Relaxed structures from a DFT study of the intrinsic stacking fault on (111) in a random zinc-blende Cd0.75Mg0.25Te alloy

They can include metastable forms and reference structures, such as a clean host or a free molecule. Learned potentials proposed many of the starting structures, and made any amorphous part.

The alloy (54 Cd, 18 Mg and 72 Te atoms), relaxed in r2SCAN:
144
Lattice="13.8613 -8.0028 0 0 16.0056 0 2.3102 1.3338 22.6502" pbc="T T T"
Mg 9.248 -2.661 0.475
Mg 13.854 -2.66 0.482
Cd 2.308 1.338 0.467
Cd 6.953 1.317 0.46
Mg 11.543 1.319 0.482
Cd 4.611 5.335 0.471
Cd 9.249 5.329 0.477
Cd 13.859 5.322 0.472
Cd 2.293 9.344 0.489
Cd 6.936 9.358 0.475
Cd 11.555 9.354 0.463
Cd 4.633 13.322 0.466
Te 9.28 -2.651 3.278
Te 13.827 -2.646 3.284
Te 2.307 1.328 3.305
Te 6.941 1.328 3.298
Te 11.586 1.31 3.285
Te 4.614 5.341 3.309
Te 9.24 5.331 3.315
Te 13.86 5.291 3.312
Te 11.549 9.335 3.301
Te 2.307 9.38 3.333
Te 6.905 9.363 3.314
Te 4.629 13.297 3.304
Cd 6.942 -1.35 4.236
Cd 2.292 6.683 4.237
Cd 2.315 14.654 4.236
Cd 13.86 -5.319 4.252
Mg 11.55 -1.325 4.252
Cd 9.265 2.65 4.252
Cd 4.625 2.663 4.252
Mg 13.849 2.653 4.253
Cd 6.93 6.681 4.258
Cd 11.561 6.664 4.258
Mg 4.614 10.667 4.262
Cd 9.239 10.684 4.257
Te 13.836 -5.347 7.095
Te 6.933 -1.338 7.078
Te 11.545 -1.301 7.056
Te 4.628 2.662 7.094
Te 9.274 2.655 7.095
Te 13.831 2.652 7.06
Te 2.306 6.666 7.08
Te 6.938 6.701 7.102
Te 11.557 6.702 7.101
Te 9.244 10.646 7.104
Te 4.646 10.656 7.066
Te 2.314 14.664 7.079
Cd 9.251 -2.671 8.029
Cd 13.845 -2.667 8.025
Cd 2.305 1.333 8.041
Cd 6.946 1.333 8.05
Mg 11.56 1.328 8.029
Cd 4.626 5.338 8.032
Cd 9.249 5.337 8.035
Cd 13.86 5.323 8.033
Cd 2.307 9.347 8.017
Mg 6.933 9.348 8.018
Mg 11.547 9.344 8.025
Cd 4.622 13.327 8.045
Te 11.527 1.353 10.832
Te 6.93 9.339 10.822
Te 11.55 9.337 10.831
Te 13.852 -2.671 10.867
Te 9.211 -2.648 10.872
Te 2.31 1.299 10.882
Te 6.959 1.318 10.896
Te 4.62 5.321 10.873
Te 9.248 5.302 10.88
Te 13.893 5.35 10.875
Te 2.312 9.34 10.86
Te 4.623 13.373 10.889
Cd 13.859 -5.345 11.823
Mg 6.927 -1.33 11.804
Cd 11.542 -1.319 11.801
Cd 4.625 2.649 11.825
Mg 9.245 2.658 11.795
Cd 13.851 2.667 11.801
Cd 2.307 6.67 11.815
Cd 6.937 6.674 11.799
Cd 11.555 6.669 11.807
Cd 4.63 10.682 11.803
Cd 9.24 10.673 11.798
Mg 2.318 14.664 11.814
Te 6.898 -1.306 14.609
Te 11.547 -1.329 14.637
Te 9.239 2.669 14.597
Te 13.866 2.671 14.638
Te 6.93 6.669 14.635
Te 11.584 6.687 14.648
Te 4.624 10.677 14.64
Te 9.24 10.679 14.634
Te 2.312 14.71 14.618
Te 13.887 -5.356 14.665
Te 4.584 2.645 14.669
Te 2.306 6.634 14.654
Cd 11.564 -4.004 15.583
Mg 4.613 -0.006 15.572
Cd 9.226 0.004 15.584
Cd 13.865 0 15.592
Mg 2.305 3.994 15.576
Cd 6.92 3.989 15.568
Cd 11.542 4.004 15.58
Cd 4.612 8.003 15.583
Cd 9.247 8.003 15.576
Mg 13.876 7.999 15.57
Cd 2.311 12.031 15.578
Cd 6.933 12.03 15.588
Te 11.523 -3.981 18.424
Te 4.62 -0.04 18.372
Te 9.27 -0.017 18.426
Te 13.832 0.023 18.43
Te 2.295 3.999 18.377
Te 6.921 3.991 18.407
Te 11.547 3.961 18.419
Te 4.612 8.011 18.42
Te 9.233 8.005 18.412
Te 13.856 7.991 18.37
Te 2.339 12.023 18.42
Te 6.935 12.051 18.432
Cd 2.313 1.322 19.33
Cd 6.927 1.31 19.336
Cd 9.24 5.328 19.347
Cd 11.557 9.34 19.344
Mg 4.626 13.342 19.344
Mg 9.238 -2.66 19.353
Cd 13.857 -2.662 19.364
Mg 11.539 1.328 19.367
Cd 4.606 5.33 19.355
Cd 13.856 5.328 19.351
Cd 2.299 9.347 19.373
Cd 6.926 9.362 19.352
Te 4.624 13.337 22.142
Te 9.286 -2.643 22.154
Te 13.865 -2.628 22.206
Te 2.308 1.325 22.167
Te 6.932 1.329 22.176
Te 11.589 1.31 22.17
Te 9.238 5.331 22.183
Te 13.859 5.29 22.192
Te 4.582 5.355 22.194
Te 2.281 9.324 22.217
Te 11.555 9.336 22.181
Te 6.927 9.35 22.191

The alloy (54 Cd, 18 Mg and 72 Te atoms), relaxed in r2SCAN:
144
Lattice="13.8613 -8.0028 0 0 16.0056 0 -2.3102 1.3338 22.6501" pbc="T T T"
Cd 11.554 -6.65 0.465
Mg 9.243 -2.659 0.473
Cd 2.308 1.337 0.465
Cd 6.95 1.316 0.457
Mg 11.541 1.322 0.489
Mg -0.007 5.344 0.482
Cd 4.608 5.336 0.475
Cd 9.244 5.329 0.473
Cd 2.292 9.343 0.487
Cd 6.933 9.358 0.472
Cd -0.002 13.324 0.467
Cd 4.632 13.321 0.474
Te 11.552 -6.668 3.304
Te 9.276 -2.648 3.275
Te 2.31 1.328 3.303
Te 6.938 1.327 3.294
Te 11.585 1.315 3.294
Te 4.612 5.343 3.314
Te 9.237 5.331 3.31
Te -0.027 5.359 3.283
Te 2.308 9.38 3.33
Te 6.902 9.363 3.311
Te 0.004 13.294 3.306
Te 4.631 13.297 3.313
Cd 9.237 -5.321 4.248
Cd 6.942 -1.348 4.248
Mg 11.551 -1.326 4.24
Cd 0.003 2.685 4.249
Cd 11.563 6.662 4.241
Cd 2.314 14.657 4.239
Cd 4.625 2.665 4.255
Cd 9.261 2.652 4.253
Cd 2.294 6.686 4.251
Cd 6.93 6.683 4.259
Mg -0.009 10.659 4.255
Mg 4.614 10.665 4.268
Te 11.55 -1.338 7.041
Te 2.312 -1.336 7.083
Te 6.929 -1.308 7.093
Te 0.007 2.666 7.091
Te 4.651 2.657 7.097
Te 9.221 2.651 7.097
Te 2.313 6.7 7.097
Te 6.935 6.703 7.103
Te 11.558 6.663 7.082
Te 4.623 10.639 7.074
Te 0.025 10.655 7.061
Te 9.214 10.657 7.092
Cd 11.546 -6.667 8.038
Cd 9.242 -2.667 8.024
Mg 6.935 1.331 8.031
Cd 11.559 1.33 8.022
Cd 0 5.342 8.031
Cd 4.624 5.339 8.034
Cd 9.241 5.333 8.036
Mg 2.316 9.349 8.012
Mg 6.921 9.347 8.025
Cd 0.004 13.323 8.045
Cd 4.625 13.321 8.029
Cd 2.324 1.335 8.053
Te 6.906 1.353 10.835
Te 2.31 9.338 10.817
Te 6.929 9.338 10.83
Te 9.237 -2.673 10.866
Te 2.338 1.318 10.898
Te 11.556 1.333 10.863
Te -0.002 5.322 10.871
Te 4.626 5.303 10.88
Te 9.273 5.351 10.879
Te 11.552 9.301 10.88
Te 0.002 13.371 10.89
Te 4.589 13.353 10.872
Mg 2.306 -1.332 11.804
Cd 6.923 -1.322 11.796
Cd 11.549 -1.336 11.822
Cd 0.003 2.65 11.824
Mg 4.623 2.66 11.796
Cd 9.232 2.666 11.799
Cd 2.315 6.675 11.797
Cd 6.933 6.671 11.808
Mg 11.559 6.661 11.815
Cd 0.011 10.681 11.803
Cd 4.618 10.67 11.8
Cd 9.24 10.66 11.823
Te 2.277 -1.306 14.608
Te 6.926 -1.331 14.633
Te 4.617 2.669 14.598
Te 9.245 2.67 14.637
Te 2.308 6.669 14.633
Te 6.963 6.687 14.648
Te 11.552 6.707 14.619
Te 0.003 10.677 14.64
Te 4.618 10.678 14.635
Te 11.546 -1.37 14.659
Te -0.038 2.646 14.668
Te 9.265 10.649 14.665
Cd 6.943 -4.004 15.583
Mg 11.544 -4.011 15.578
Cd 4.606 0.004 15.583
Cd 9.243 0 15.592
Cd 2.298 3.989 15.567
Cd 6.922 4.004 15.579
Cd 11.552 4.028 15.578
Cd -0.009 8.003 15.585
Cd 4.625 8.002 15.576
Mg 9.255 7.998 15.57
Cd 2.312 12.031 15.588
Mg -0.008 16 15.571
Te 6.904 -3.981 18.424
Te 11.538 -4.004 18.379
Te 4.653 -0.017 18.425
Te 9.213 0.023 18.43
Te 2.302 3.99 18.406
Te 6.928 3.961 18.419
Te 11.583 4.02 18.42
Te -0.007 8.011 18.421
Te 4.615 8.004 18.412
Te 9.237 7.991 18.37
Te 2.317 12.05 18.431
Te 0.001 15.966 18.371
Cd 2.309 1.309 19.335
Cd 4.62 5.328 19.346
Cd 6.938 9.34 19.344
Cd 11.556 9.325 19.33
Mg 0.008 13.342 19.344
Mg 4.618 -2.66 19.353
Cd 9.238 -2.662 19.366
Mg 6.921 1.329 19.367
Cd 11.54 1.345 19.374
Cd -0.013 5.33 19.355
Cd 9.238 5.327 19.351
Cd 2.307 9.361 19.351
Te 0.005 13.337 22.142
Te 4.662 -2.642 22.154
Te 9.242 -2.626 22.208
Te 2.31 1.326 22.175
Te 6.968 1.313 22.17
Te 11.518 1.323 22.219
Te 4.612 5.331 22.182
Te 9.236 5.291 22.191
Te -0.04 5.354 22.193
Te 2.304 9.348 22.189
Te 6.933 9.337 22.181
Te 11.546 9.329 22.168

The alloy (54 Cd, 18 Mg and 72 Te atoms), relaxed in r2SCAN:
144
Lattice="13.8613 -8.0028 0 0 16.0056 0 0 -2.6676 22.6497" pbc="T T T"
Cd 11.554 -6.654 0.468
Cd 4.633 -2.684 0.469
Mg 9.246 -2.661 0.467
Mg 13.854 -2.66 0.484
Cd 2.31 1.335 0.468
Cd 6.951 1.314 0.467
Mg 11.54 1.318 0.486
Cd 4.61 5.334 0.47
Cd 9.246 5.327 0.47
Cd 2.293 9.339 0.484
Cd 6.936 9.353 0.479
Cd -0.001 13.325 0.471
Te 11.549 -6.67 3.307
Te 4.632 -2.705 3.307
Te 9.281 -2.646 3.267
Te 13.832 -2.64 3.286
Te 2.311 1.327 3.306
Te 6.939 1.328 3.306
Te 11.582 1.312 3.291
Te 4.613 5.343 3.308
Te 9.238 5.332 3.306
Te 2.308 9.377 3.326
Te 6.907 9.36 3.32
Te 0.002 13.299 3.311
Cd 2.317 -1.351 4.247
Cd 6.945 -1.351 4.246
Cd 0.002 2.686 4.243
Mg 13.852 2.653 4.239
Cd 9.239 -5.316 4.252
Mg 11.551 -1.325 4.251
Cd 4.625 2.667 4.259
Cd 9.264 2.654 4.254
Cd 2.295 6.688 4.251
Cd 6.931 6.68 4.264
Cd 11.561 6.662 4.255
Mg 4.614 10.666 4.251
Te 0 10.662 7.042
Te 9.235 -5.3 7.096
Te 2.316 -1.341 7.091
Te 6.96 -1.349 7.09
Te 11.523 -1.345 7.055
Te 0 2.667 7.083
Te 4.629 2.696 7.101
Te 9.248 2.697 7.098
Te 6.934 6.644 7.11
Te 2.333 6.658 7.097
Te 11.528 6.652 7.098
Te 4.619 10.669 7.052
Cd 11.543 -6.672 8.026
Cd 4.633 -2.673 8.049
Mg 9.25 -2.66 8.031
Cd 13.852 -2.658 8.025
Cd 2.319 1.334 8.035
Cd 6.939 1.331 8.033
Cd 11.555 1.327 8.03
Mg 4.626 5.342 8.019
Mg 9.238 5.34 8.027
Cd 13.858 5.324 8.037
Cd 2.309 9.339 8.038
Cd 6.928 9.333 8.03
Te 9.217 -2.646 10.834
Te 4.618 5.336 10.824
Te 9.239 5.335 10.832
Te 11.544 -6.675 10.869
Te 4.649 -2.685 10.893
Te 2.309 1.319 10.875
Te 6.938 1.3 10.878
Te 11.585 1.349 10.871
Te -0.001 5.338 10.866
Te 2.311 9.376 10.884
Te 6.897 9.356 10.873
Te 0 13.3 10.878
Cd 9.231 -5.322 11.797
Cd 13.858 -5.336 11.819
Cd 2.314 -1.355 11.823
Mg 6.934 -1.343 11.796
Cd 11.539 -1.332 11.804
Cd 4.627 2.671 11.8
Cd 9.246 2.666 11.806
Cd 2.319 6.685 11.799
Cd 6.928 6.672 11.798
Cd 11.55 6.657 11.822
Mg 0.007 10.662 11.816
Mg 4.613 10.674 11.805
Te 9.236 -5.332 14.634
Te 6.927 -1.334 14.597
Te 11.554 -1.331 14.64
Te 4.619 2.667 14.636
Te 9.274 2.684 14.646
Te 2.313 6.676 14.637
Te 6.929 6.677 14.634
Te 0.001 10.708 14.619
Te 4.586 10.697 14.61
Te 13.856 -5.371 14.657
Te 2.273 -1.358 14.667
Te 11.577 6.646 14.664
Mg 13.855 -8.012 15.576
Cd 6.915 -3.999 15.584
Cd 11.553 -4.002 15.592
Cd 4.608 -0.014 15.567
Cd 9.23 0.002 15.58
Cd 2.301 4.003 15.583
Cd 6.937 4.001 15.575
Mg 11.565 3.996 15.57
Cd 0.002 8.029 15.579
Cd 4.623 8.028 15.587
Cd 9.254 7.999 15.582
Mg 2.301 11.998 15.573
Te 13.848 -8.004 18.377
Te 6.961 -4.018 18.426
Te 11.521 -3.978 18.43
Te 4.611 -0.009 18.406
Te 9.238 -0.038 18.419
Te 2.303 4.011 18.419
Te 6.925 4.004 18.411
Te 11.547 3.991 18.371
Te 0.031 8.023 18.42
Te 9.214 8.026 18.423
Te 4.626 8.051 18.43
Te 2.31 11.966 18.373
Cd 4.619 -2.69 19.336
Cd 6.93 1.327 19.346
Cd 9.248 5.341 19.343
Cd 4.618 5.362 19.349
Mg 2.317 9.342 19.345
Cd 0.004 13.328 19.331
Cd 11.549 -6.662 19.365
Mg 9.229 -2.671 19.366
Cd 13.85 -2.655 19.372
Cd 2.296 1.33 19.355
Cd 11.548 1.327 19.352
Mg 6.928 9.344 19.353
Te 2.315 9.334 22.143
Te 11.556 -6.632 22.207
Te 4.623 -2.674 22.176
Te 9.276 -2.69 22.169
Te 13.828 -2.681 22.216
Te 6.925 1.326 22.182
Te 11.55 1.287 22.192
Te 2.271 1.351 22.194
Te 4.618 5.346 22.188
Te 9.245 5.334 22.18
Te 13.858 5.327 22.169
Te 6.974 9.357 22.155

The alloy (54 Cd, 18 Mg and 72 Te atoms), relaxed in r2SCAN:
144
Lattice="13.8613 -8.0028 0 0 16.0056 0 -2.3102 1.3338 22.6497" pbc="T T T"
Cd 11.558 -6.653 0.461
Mg 9.247 -2.661 0.472
Cd 2.308 1.336 0.46
Cd 6.953 1.313 0.461
Mg 11.542 1.32 0.484
Mg -0.005 5.344 0.483
Cd 4.611 5.336 0.473
Cd 9.246 5.327 0.478
Cd 2.293 9.342 0.487
Cd 6.936 9.354 0.474
Cd -0.001 13.327 0.468
Cd 4.635 13.321 0.473
Te 11.553 -6.668 3.299
Te 9.277 -2.649 3.274
Te 2.307 1.33 3.297
Te 6.94 1.325 3.299
Te 11.582 1.313 3.288
Te 4.614 5.346 3.311
Te 9.236 5.332 3.316
Te -0.028 5.362 3.286
Te 2.305 9.379 3.33
Te 6.902 9.362 3.314
Te -0.001 13.301 3.308
Te 4.63 13.301 3.313
Cd 9.238 -5.322 4.24
Cd 6.942 -1.349 4.248
Mg 11.55 -1.326 4.24
Cd 0.002 2.686 4.243
Cd 4.624 2.666 4.239
Cd 2.294 6.686 4.248
Cd 11.56 6.667 4.248
Mg -0.014 10.66 4.237
Cd 2.313 14.66 4.235
Cd 9.262 2.653 4.251
Cd 6.929 6.684 4.264
Mg 4.612 10.667 4.254
Te 11.521 -1.318 7.039
Te -0.007 10.675 7.038
Te 2.312 -1.334 7.074
Te 6.961 -1.329 7.09
Te 9.243 2.634 7.092
Te 0.003 2.671 7.08
Te 4.627 2.668 7.074
Te 2.334 6.688 7.091
Te 6.933 6.703 7.108
Te 11.522 6.687 7.086
Te 4.621 10.634 7.053
Te 9.242 10.635 7.08
Cd 11.543 -3.99 8.011
Cd 4.63 -0.006 8.033
Mg 9.249 -0.008 8.022
Cd 2.314 4.009 8.033
Cd 6.941 4.012 8.023
Cd 11.551 4.006 8.026
Cd -0.013 8.002 8.007
Mg 4.625 8.005 8.022
Mg 9.237 8.001 8.03
Cd 2.315 11.992 8.015
Cd 6.927 11.991 8.014
Cd -0.005 16.002 8.037
Te 9.242 0.001 10.822
Te -0.003 8.008 10.85
Te 4.626 8.003 10.824
Te 9.272 7.983 10.834
Te 6.936 -4.005 10.857
Te 11.557 -4.005 10.853
Te 4.591 0.013 10.879
Te 2.332 3.978 10.876
Te 6.903 3.987 10.869
Te 11.55 4.04 10.869
Te 2.313 12.039 10.858
Te 0.001 15.968 10.883
Mg 2.313 -1.329 11.8
Cd 6.926 -1.325 11.794
Cd 11.546 -1.332 11.813
Cd 0.004 2.651 11.817
Mg 4.623 2.659 11.798
Cd 9.242 2.669 11.795
Cd 2.314 6.666 11.794
Cd 6.94 6.672 11.802
Mg 11.551 6.678 11.81
Cd 0.001 10.683 11.798
Cd 4.614 10.669 11.8
Cd 9.246 10.655 11.815
Te 2.283 -1.309 14.608
Te 6.931 -1.334 14.635
Te 4.617 2.666 14.603
Te 9.249 2.671 14.637
Te 2.307 6.666 14.634
Te 6.96 6.683 14.645
Te 11.551 6.706 14.617
Te 0.003 10.678 14.641
Te 4.618 10.677 14.64
Te 11.546 -1.366 14.653
Te -0.036 2.647 14.664
Te 9.266 10.648 14.661
Cd 6.944 -4.007 15.586
Mg 11.545 -4.008 15.567
Cd 4.612 0 15.586
Cd 9.244 0.002 15.594
Cd 2.299 3.988 15.572
Cd 6.924 4.001 15.58
Cd 11.554 4.028 15.583
Cd -0.009 8.005 15.583
Cd 4.624 8 15.577
Mg 9.252 7.997 15.562
Cd 2.312 12.029 15.592
Mg -0.006 15.999 15.559
Te 6.905 -3.981 18.426
Te 11.537 -4.002 18.37
Te 4.652 -0.018 18.427
Te 9.212 0.024 18.43
Te 2.3 3.99 18.409
Te 6.928 3.962 18.419
Te 11.581 4.023 18.423
Te -0.008 8.011 18.419
Te 4.614 8.003 18.413
Te 9.235 7.992 18.364
Te 2.315 12.052 18.434
Te 0.001 15.966 18.363
Cd 2.306 1.307 19.334
Cd 4.62 5.327 19.348
Cd 6.938 9.339 19.344
Cd 11.555 9.325 19.32
Mg 0.007 13.346 19.345
Mg 4.619 -2.661 19.355
Cd 9.24 -2.662 19.364
Mg 6.92 1.329 19.366
Cd 11.54 1.347 19.373
Cd -0.016 5.33 19.354
Cd 9.236 5.331 19.352
Cd 2.306 9.362 19.35
Te 0.006 13.338 22.144
Te 4.665 -2.645 22.156
Te 9.247 -2.628 22.206
Te 2.313 1.325 22.174
Te 6.969 1.31 22.169
Te 11.52 1.321 22.217
Te 4.616 5.328 22.185
Te 9.238 5.291 22.192
Te -0.038 5.355 22.192
Te 2.306 9.349 22.188
Te 6.935 9.334 22.181
Te 11.549 9.328 22.158

The alloy (54 Cd, 18 Mg and 72 Te atoms), relaxed in r2SCAN:
144
Lattice="13.8613 -8.0028 0 0 16.0056 0 0 -2.6676 22.6498" pbc="T T T"
Cd 11.556 -6.652 0.463
Cd 4.633 -2.683 0.472
Mg 9.248 -2.661 0.472
Mg 13.855 -2.656 0.483
Cd 2.308 1.336 0.463
Cd 6.951 1.315 0.461
Mg 11.541 1.321 0.481
Cd 4.609 5.337 0.475
Cd 9.245 5.329 0.479
Cd 13.859 5.327 0.469
Cd 2.293 9.344 0.483
Cd 6.936 9.356 0.473
Te 11.551 -6.671 3.302
Te 4.632 -2.707 3.311
Te 9.283 -2.651 3.274
Te 13.835 -2.64 3.285
Te 2.309 1.324 3.301
Te 6.94 1.323 3.299
Te 11.583 1.31 3.285
Te 4.613 5.342 3.313
Te 9.235 5.329 3.317
Te 2.309 9.378 3.325
Te 6.904 9.36 3.313
Te 0 13.3 3.309
Cd 9.237 -5.322 4.246
Cd 2.316 -1.351 4.241
Cd 6.946 -1.353 4.242
Mg 11.553 -1.325 4.244
Cd 0.002 2.686 4.236
Cd 4.625 2.662 4.245
Mg 13.851 2.655 4.229
Cd 2.295 6.688 4.248
Cd 9.264 2.648 4.25
Cd 6.928 6.683 4.263
Cd 11.559 6.662 4.251
Mg 4.615 10.665 4.252
Te 11.523 -1.312 7.045
Te 13.858 2.672 7.028
Te 9.237 -5.365 7.087
Te 2.316 -1.343 7.082
Te 6.966 -1.331 7.082
Te 9.246 2.631 7.09
Te 0.001 2.675 7.072
Te 4.627 2.665 7.081
Te 2.335 6.696 7.09
Te 6.93 6.706 7.106
Te 11.521 6.682 7.09
Te 4.623 10.636 7.051
Cd 13.858 -8.006 8.02
Cd 6.922 -4.01 8.027
Cd 11.544 -3.986 8.008
Cd 4.635 -0.011 8.033
Mg 9.248 -0.008 8.031
Cd 13.851 0.005 8.015
Cd 2.313 4.014 8.019
Cd 6.944 4.013 8.015
Cd 11.554 4.001 8.023
Mg 4.625 8.009 8.028
Mg 9.237 8.001 8.024
Cd 2.314 11.985 8.025
Te 9.21 -0.018 10.832
Te 4.622 8.044 10.831
Te 9.249 8.002 10.827
Te 6.894 -3.987 10.875
Te 11.548 -3.995 10.851
Te 0.007 -0.006 10.862
Te 4.643 -0.027 10.876
Te 13.854 0.038 10.859
Te 2.311 4.011 10.861
Te 6.938 4.006 10.86
Te 11.582 3.983 10.867
Te 2.311 11.963 10.871
Cd 9.227 -5.332 11.792
Cd 13.859 -5.333 11.814
Cd 2.315 -1.358 11.815
Mg 6.938 -1.342 11.795
Cd 11.546 -1.32 11.799
Cd 4.622 2.659 11.799
Cd 9.249 2.655 11.803
Cd 2.314 6.691 11.795
Cd 6.925 6.686 11.798
Cd 11.549 6.662 11.818
Mg 0.007 10.675 11.81
Mg 4.621 10.672 11.8
Te 9.238 -5.336 14.633
Te 6.929 -1.335 14.601
Te 11.556 -1.327 14.64
Te 4.616 2.662 14.64
Te 9.271 2.677 14.647
Te 2.313 6.679 14.638
Te 6.928 6.679 14.638
Te 0.002 10.707 14.617
Te 4.592 10.695 14.607
Te 13.856 -5.368 14.655
Te 2.275 -1.357 14.662
Te 11.573 6.649 14.664
Mg 13.856 -8.011 15.567
Cd 6.92 -4.001 15.585
Cd 11.553 -4 15.589
Cd 4.609 -0.017 15.573
Cd 9.231 -0.001 15.587
Cd 2.301 4.005 15.582
Cd 6.935 3.999 15.573
Mg 11.563 3.995 15.56
Cd 0.002 8.03 15.583
Cd 4.622 8.029 15.592
Cd 9.252 7.999 15.59
Mg 2.305 11.998 15.561
Te 13.848 -8.004 18.37
Te 6.962 -4.021 18.426
Te 11.522 -3.979 18.427
Te 4.611 -0.013 18.41
Te 9.238 -0.041 18.424
Te 2.303 4.01 18.418
Te 6.925 4.002 18.409
Te 11.546 3.99 18.362
Te 0.03 8.023 18.423
Te 4.625 8.049 18.434
Te 9.215 8.022 18.429
Te 2.311 11.964 18.364
Cd 4.617 -2.695 19.335
Cd 6.929 1.327 19.349
Cd 9.249 5.336 19.343
Cd 4.617 5.359 19.349
Mg 2.317 9.344 19.345
Cd 0.004 13.327 19.322
Cd 11.551 -6.664 19.363
Mg 9.23 -2.675 19.367
Cd 13.85 -2.656 19.37
Cd 2.295 1.329 19.354
Cd 11.547 1.33 19.352
Mg 6.928 9.343 19.355
Te 2.315 9.339 22.143
Te 11.557 -6.628 22.206
Te 4.622 -2.674 22.174
Te 9.277 -2.69 22.169
Te 13.83 -2.678 22.214
Te 6.925 1.33 22.185
Te 11.548 1.292 22.193
Te 2.271 1.354 22.193
Te 4.616 5.347 22.187
Te 9.245 5.334 22.181
Te 13.858 5.329 22.16
Te 6.974 9.361 22.157

The alloy (54 Cd, 18 Mg and 72 Te atoms), relaxed in r2SCAN:
144
Lattice="13.8613 -8.0028 0 0 16.0056 0 2.3102 1.3338 22.65" pbc="T T T"
Mg 9.246 -2.662 0.471
Mg 13.854 -2.658 0.483
Cd 2.307 1.336 0.46
Cd 6.95 1.313 0.458
Mg 11.541 1.32 0.483
Cd 4.609 5.335 0.473
Cd 9.245 5.328 0.48
Cd 13.858 5.325 0.469
Cd 2.292 9.343 0.486
Cd 6.934 9.354 0.477
Cd 11.555 9.352 0.462
Cd 4.633 13.321 0.472
Te 9.282 -2.65 3.272
Te 13.833 -2.638 3.286
Te 2.311 1.33 3.298
Te 6.941 1.325 3.295
Te 11.585 1.312 3.287
Te 4.616 5.343 3.311
Te 9.239 5.331 3.318
Te 13.862 5.298 3.309
Te 11.553 9.336 3.301
Te 2.309 9.381 3.329
Te 6.904 9.36 3.316
Te 4.634 13.3 3.311
Cd 13.864 -5.316 4.237
Cd 6.947 -1.349 4.241
Mg 11.551 -1.324 4.245
Cd 9.264 2.65 4.246
Cd 4.627 2.664 4.246
Mg 13.851 2.657 4.236
Cd 2.296 6.688 4.242
Cd 9.239 10.685 4.242
Cd 2.317 14.659 4.232
Cd 6.93 6.681 4.266
Cd 11.563 6.665 4.254
Mg 4.615 10.667 4.256
Te 11.517 -1.316 7.046
Te 13.856 2.672 7.037
Te 13.862 -5.33 7.073
Te 6.965 -1.328 7.082
Te 9.241 2.628 7.085
Te 4.629 2.663 7.083
Te 2.335 6.69 7.084
Te 6.931 6.699 7.11
Te 11.523 6.682 7.094
Te 4.622 10.636 7.057
Te 9.24 10.639 7.083
Te 2.316 14.67 7.07
Cd 11.544 -3.989 8.012
Cd 4.634 -0.011 8.036
Mg 9.246 -0.008 8.037
Cd 13.851 -0.001 8.004
Cd 2.314 4.01 8.02
Cd 6.942 4.008 8.028
Cd 11.549 3.999 8.023
Mg 4.624 8.005 8.022
Mg 9.236 8 8.022
Cd 13.86 8.001 8.028
Cd 2.314 11.993 8.018
Cd 6.926 11.997 8.019
Te 9.208 0.014 10.841
Te 13.857 0.002 10.847
Te 4.619 8.009 10.824
Te 9.246 8.004 10.826
Te 11.556 -3.999 10.855
Te 4.623 -0.039 10.882
Te 2.318 3.995 10.862
Te 6.954 3.979 10.875
Te 11.52 3.985 10.867
Te 13.891 7.984 10.871
Te 2.308 12.038 10.86
Te 6.929 12.042 10.863
Cd 13.863 -5.342 11.822
Mg 6.94 -1.323 11.799
Cd 11.533 -1.322 11.798
Cd 4.627 2.649 11.817
Mg 9.241 2.65 11.794
Cd 13.861 2.676 11.797
Cd 2.313 6.673 11.808
Cd 6.93 6.669 11.794
Cd 11.553 6.666 11.806
Cd 4.62 10.677 11.797
Cd 9.234 10.671 11.797
Mg 2.318 14.673 11.811
Te 6.905 -1.308 14.607
Te 11.547 -1.332 14.637
Te 9.237 2.665 14.6
Te 13.869 2.673 14.639
Te 2.307 6.638 14.649
Te 6.926 6.667 14.633
Te 11.578 6.682 14.649
Te 4.622 10.677 14.639
Te 9.239 10.677 14.638
Te 2.312 14.708 14.618
Te 13.885 -5.355 14.668
Te 4.585 2.646 14.664
Cd 11.562 -4.005 15.589
Mg 4.616 -0.007 15.559
Cd 9.229 0.002 15.591
Cd 13.865 0.002 15.59
Mg 2.306 3.996 15.567
Cd 6.92 3.988 15.57
Cd 11.542 4 15.582
Cd 4.612 8.005 15.584
Cd 9.242 8.001 15.577
Mg 13.873 7.996 15.561
Cd 2.313 12.031 15.585
Cd 6.932 12.029 15.589
Te 11.525 -3.981 18.428
Te 4.622 -0.039 18.362
Te 9.273 -0.018 18.431
Te 13.834 0.023 18.427
Te 2.298 4.001 18.37
Te 6.922 3.991 18.408
Te 11.549 3.961 18.42
Te 4.614 8.012 18.419
Te 9.234 8.004 18.412
Te 13.856 7.992 18.364
Te 2.341 12.026 18.424
Te 6.936 12.052 18.431
Cd 2.315 1.323 19.321
Cd 6.926 1.308 19.334
Cd 9.241 5.328 19.348
Cd 11.559 9.339 19.344
Mg 4.628 13.346 19.345
Mg 9.238 -2.661 19.355
Cd 13.862 -2.662 19.363
Mg 11.542 1.329 19.366
Cd 4.606 5.331 19.354
Cd 13.857 5.331 19.352
Cd 2.3 9.349 19.372
Cd 6.927 9.363 19.351
Te 4.624 13.338 22.143
Te 9.283 -2.646 22.157
Te 13.866 -2.629 22.206
Te 2.306 1.326 22.159
Te 6.93 1.325 22.173
Te 11.588 1.31 22.169
Te 9.235 5.329 22.184
Te 13.856 5.291 22.193
Te 4.58 5.355 22.193
Te 2.278 9.324 22.216
Te 6.925 9.348 22.189
Te 11.553 9.334 22.181
